Relaxed structures: Pnnm InS(010) on I-4 BPO4(100)

5 cells of InS(010) on 3 of BPO4(100), with [100] along [010]; the film is strained by +0.9% and −4.0% in the plane and +1.5% along its normal. The learned potential PET-MAD placed the film on the substrate, for up to three pairs of terminations. DFT then relaxed up to 6 Å on each side of the interface, with the rest of the substrate held and the rest of the film rigid, and the same atoms of each slab alone.

The interface (27 B, 50 In, 108 O, 27 P and 50 S atoms), relaxed in r2SCAN+rVV10:
262
Lattice="4.3084 0 0 0 19.9454 0 0 0 60.48" pbc="T T F"
O 2.772 2.576 6.639
O 2.772 9.225 6.639
O 2.772 15.873 6.639
O 0.926 0.884 7.244
O 0.926 7.532 7.244
O 0.926 14.181 7.244
P 2.16 1.774 7.674
P 2.16 8.423 7.674
P 2.16 15.071 7.674
B 0.087 0.277 8.132
B 0.087 6.925 8.132
B 0.087 13.574 8.132
O 3.114 0.647 8.335
O 3.114 7.295 8.335
O 3.114 13.944 8.335
O 1.556 2.471 8.941
O 0.59 5.855 8.862
O 1.556 9.119 8.941
O 0.59 12.504 8.862
O 1.556 15.767 8.941
O 0.59 19.152 8.862
O 3.186 4.144 9.351
O 3.186 10.792 9.351
O 3.186 17.441 9.351
B 2.149 3.299 9.946
B 2.149 9.948 9.946
B 2.149 16.596 9.946
P 4.288 4.974 9.988
P 4.288 11.622 9.988
P 4.288 18.271 9.988
O 1.113 4.141 10.573
O 1.113 10.789 10.573
O 1.113 17.438 10.573
O 2.775 2.506 11.02
O 2.775 9.154 11.02
O 2.775 15.803 11.02
O 3.686 5.829 11.104
O 3.686 12.477 11.104
O 3.686 19.125 11.104
O 1.037 0.816 11.519
O 1.037 7.464 11.519
O 1.037 14.113 11.519
B 4.308 0 12.146
P 2.155 1.666 12.137
B 4.308 6.649 12.146
P 2.155 8.314 12.137
B 4.308 13.297 12.146
P 2.155 14.963 12.137
O 3.267 0.819 12.764
O 3.267 7.468 12.764
O 3.267 14.116 12.764
O 0.619 5.83 13.186
O 0.619 12.478 13.186
O 0.619 19.126 13.186
O 1.535 2.505 13.257
O 1.535 9.154 13.257
O 1.535 15.802 13.257
O 3.196 4.143 13.679
O 3.196 10.792 13.679
O 3.196 17.44 13.679
B 2.154 3.324 14.299
P 0 4.986 14.299
B 2.154 9.973 14.299
P 0 11.635 14.299
B 2.154 16.621 14.299
P 0 18.283 14.299
O 1.113 4.143 14.918
O 1.113 10.792 14.918
O 1.113 17.44 14.918
O 2.773 2.505 15.34
O 2.773 9.154 15.34
O 2.773 15.802 15.34
O 3.689 5.83 15.411
O 3.689 12.478 15.411
O 3.689 19.126 15.411
O 1.042 0.819 15.834
O 1.042 7.468 15.834
O 1.042 14.116 15.834
B 0 0 16.453
P 2.154 1.662 16.453
B 0 6.649 16.453
P 2.154 8.311 16.453
B 0 13.297 16.453
P 2.154 14.959 16.453
O 3.267 0.819 17.072
O 3.267 7.468 17.072
O 3.267 14.116 17.072
O 0.619 5.83 17.494
O 0.619 12.478 17.494
O 0.619 19.126 17.494
O 1.535 2.505 17.566
O 1.535 9.154 17.566
O 1.535 15.802 17.566
O 3.196 4.143 17.988
O 3.196 10.792 17.988
O 3.196 17.44 17.988
B 2.154 3.324 18.607
P 0 4.986 18.607
B 2.154 9.973 18.607
P 0 11.635 18.607
B 2.154 16.621 18.607
P 0 18.283 18.607
O 1.113 4.143 19.226
O 1.113 10.792 19.226
O 1.113 17.44 19.226
O 2.773 2.505 19.649
O 2.773 9.154 19.649
O 2.773 15.802 19.649
O 3.689 5.83 19.72
O 3.689 12.478 19.72
O 3.689 19.126 19.72
O 1.042 0.819 20.142
O 1.042 7.468 20.142
O 1.042 14.116 20.142
B 4.303 0.015 20.747
P 2.151 1.676 20.764
B 0.001 6.642 20.791
P 2.155 8.307 20.766
B 0.006 13.288 20.753
P 2.156 14.959 20.764
O 3.266 0.82 21.381
O 3.269 7.469 21.388
O 3.274 14.112 21.39
O 0.649 12.464 21.778
O 0.612 19.142 21.801
O 1.54 2.536 21.859
O 0.606 5.865 21.877
O 1.536 9.158 21.878
O 1.511 15.802 21.87
O 3.24 10.748 22.304
O 3.112 17.508 22.274
O 3.25 4.151 22.358
B 2.201 3.32 22.928
P 0.068 11.57 22.877
B 2.097 16.652 22.909
P 4.267 18.294 22.884
P 0.051 4.988 23.02
B 2.195 9.901 22.952
O 1.18 10.785 23.544
O 1.032 17.434 23.53
O 1.19 4.118 23.556
O 2.779 2.407 23.905
O 2.799 9.094 23.945
O 2.731 15.885 23.941
O 3.774 12.468 24.005
O 3.659 19.148 24.027
O 3.816 5.69 24.264
O 1.288 7.193 24.526
O 1.29 13.921 24.46
O 1.131 0.657 24.555
B 4.305 13.551 24.656
B 4.169 0.244 24.784
P 2.128 1.763 25.147
P 2.263 8.242 25.136
P 2.211 15.044 25.129
B 0.166 6.595 25.246
O 3.494 14.251 25.48
O 3.303 0.854 25.643
O 3.513 7.559 25.693
O 1.519 2.647 26.136
O 1.617 9.046 26.206
O 1.607 15.745 26.26
S 0.76 5.933 27.083
S 4.037 18.114 27.544
S 3.692 10.228 27.984
S 3.657 2.146 28.327
In 1.318 3.707 28.299
In 1.115 8.402 28.252
S 3.654 14.096 28.292
In 0.872 16.066 28.475
In 0.525 19.924 28.925
In 0.592 12.097 28.965
In 1.958 8.178 31.031
In 1.984 4.249 31.054
In 1.983 16.162 31.075
In 2.08 0.277 31.176
In 2.142 12.185 31.192
S 3.633 6.221 31.417
S 3.614 18.164 31.435
S 3.636 2.252 31.523
S 3.637 10.138 31.483
S 3.644 14.217 31.527
S 1.482 0.227 33.579
S 1.482 4.216 33.579
S 1.482 8.205 33.579
S 1.482 12.194 33.579
S 1.482 16.184 33.579
In 4.2 2.226 33.944
In 4.2 6.215 33.944
In 4.2 10.204 33.944
In 4.2 14.193 33.944
In 4.2 18.182 33.944
In 3.223 2.289 36.547
In 3.223 6.279 36.547
In 3.223 10.268 36.547
In 3.223 14.257 36.547
In 3.223 18.246 36.547
S 1.631 0.297 36.909
S 1.631 4.286 36.909
S 1.631 8.275 36.909
S 1.631 12.264 36.909
S 1.631 16.253 36.909
S 3.783 2.29 39.013
S 3.783 6.279 39.013
S 3.783 10.268 39.013
S 3.783 14.257 39.013
S 3.783 18.246 39.013
In 1.067 0.295 39.373
In 1.067 4.284 39.373
In 1.067 8.273 39.373
In 1.067 12.262 39.373
In 1.067 16.251 39.373
In 2.046 0.232 41.976
In 2.046 4.221 41.976
In 2.046 8.21 41.976
In 2.046 12.199 41.976
In 2.046 16.188 41.976
S 3.635 2.223 42.336
S 3.635 6.212 42.336
S 3.635 10.201 42.336
S 3.635 14.19 42.336
S 3.635 18.179 42.336
S 1.482 0.227 44.437
S 1.482 4.216 44.437
S 1.482 8.205 44.437
S 1.482 12.194 44.437
S 1.482 16.184 44.437
In 4.2 2.226 44.801
In 4.2 6.215 44.801
In 4.2 10.204 44.801
In 4.2 14.193 44.801
In 4.2 18.182 44.801
In 3.223 2.289 47.405
In 3.223 6.279 47.405
In 3.223 10.268 47.405
In 3.223 14.257 47.405
In 3.223 18.246 47.405
S 1.631 0.297 47.767
S 1.631 4.286 47.767
S 1.631 8.275 47.767
S 1.631 12.264 47.767
S 1.631 16.253 47.767
S 3.78 2.292 49.883
S 3.78 6.281 49.883
S 3.78 10.27 49.883
S 3.78 14.259 49.883
S 3.78 18.248 49.883
In 1.06 0.295 50.225
In 1.06 4.284 50.225
In 1.06 8.273 50.225
In 1.06 12.262 50.225
In 1.06 16.251 50.225
In 2.312 0.311 52.707
In 2.312 4.3 52.707
In 2.312 8.289 52.707
In 2.312 12.278 52.707
In 2.312 16.267 52.707
S 3.413 2.304 53.64
S 3.413 6.293 53.64
S 3.413 10.282 53.64
S 3.413 14.271 53.64
S 3.413 18.26 53.64

The strained slab of Pnnm InS(010) alone (50 In and 50 S atoms), relaxed in r2SCAN+rVV10:
100
Lattice="4.3084 0 0 0 19.9454 0 0 0 40.32" pbc="T T F"
S 4.194 1.952 7.168
S 4.198 5.941 7.166
S 4.194 9.93 7.169
S 4.198 13.919 7.166
S 4.196 17.908 7.168
In 0.904 3.947 8.166
In 0.904 7.936 8.166
In 0.904 11.925 8.166
In 0.905 15.914 8.165
In 0.903 19.903 8.166
In 2.205 3.944 10.614
In 2.204 7.933 10.614
In 2.205 11.922 10.615
In 2.204 15.911 10.614
In 2.204 19.9 10.614
S 3.796 1.949 10.961
S 3.796 5.938 10.961
S 3.796 9.927 10.961
S 3.796 13.916 10.961
S 3.796 17.906 10.961
S 1.638 3.941 13.069
S 1.638 7.93 13.069
S 1.638 11.919 13.069
S 1.638 15.908 13.069
S 1.638 19.897 13.069
In 0.049 1.95 13.434
In 0.049 5.939 13.434
In 0.049 9.928 13.434
In 0.049 13.917 13.434
In 0.049 17.907 13.434
In 3.38 2.014 16.037
In 3.38 6.003 16.037
In 3.38 9.992 16.037
In 3.38 13.981 16.037
In 3.38 17.97 16.037
S 1.788 0.021 16.399
S 1.788 4.01 16.399
S 1.788 7.999 16.399
S 1.788 11.988 16.399
S 1.788 15.977 16.399
S 3.94 2.014 18.503
S 3.94 6.003 18.503
S 3.94 9.992 18.503
S 3.94 13.982 18.503
S 3.94 17.971 18.503
In 1.224 0.019 18.863
In 1.224 4.008 18.863
In 1.224 7.997 18.863
In 1.224 11.986 18.863
In 1.224 15.975 18.863
In 2.203 3.945 21.466
In 2.203 7.934 21.466
In 2.203 11.924 21.466
In 2.203 15.913 21.466
In 2.203 19.902 21.466
S 3.792 1.947 21.826
S 3.792 5.936 21.826
S 3.792 9.925 21.826
S 3.792 13.914 21.826
S 3.792 17.903 21.826
S 1.638 3.941 23.927
S 1.638 7.93 23.927
S 1.638 11.919 23.927
S 1.638 15.908 23.927
S 1.638 19.897 23.927
In 0.049 1.95 24.291
In 0.049 5.939 24.291
In 0.049 9.928 24.291
In 0.049 13.917 24.291
In 0.049 17.907 24.291
In 3.38 2.014 26.895
In 3.38 6.003 26.895
In 3.38 9.992 26.895
In 3.38 13.981 26.895
In 3.38 17.97 26.895
S 1.788 0.021 27.257
S 1.788 4.01 27.257
S 1.788 7.999 27.257
S 1.788 11.988 27.257
S 1.788 15.977 27.257
S 3.937 2.016 29.373
S 3.937 6.005 29.373
S 3.937 9.994 29.373
S 3.937 13.983 29.373
S 3.937 17.972 29.373
In 1.217 0.019 29.715
In 1.217 4.008 29.715
In 1.217 7.997 29.715
In 1.217 11.986 29.715
In 1.217 15.975 29.715
In 2.469 0.035 32.197
In 2.469 4.024 32.197
In 2.469 8.013 32.197
In 2.469 12.002 32.197
In 2.469 15.991 32.197
S 3.57 2.028 33.13
S 3.57 6.017 33.13
S 3.57 10.006 33.13
S 3.57 13.995 33.13
S 3.57 17.984 33.13
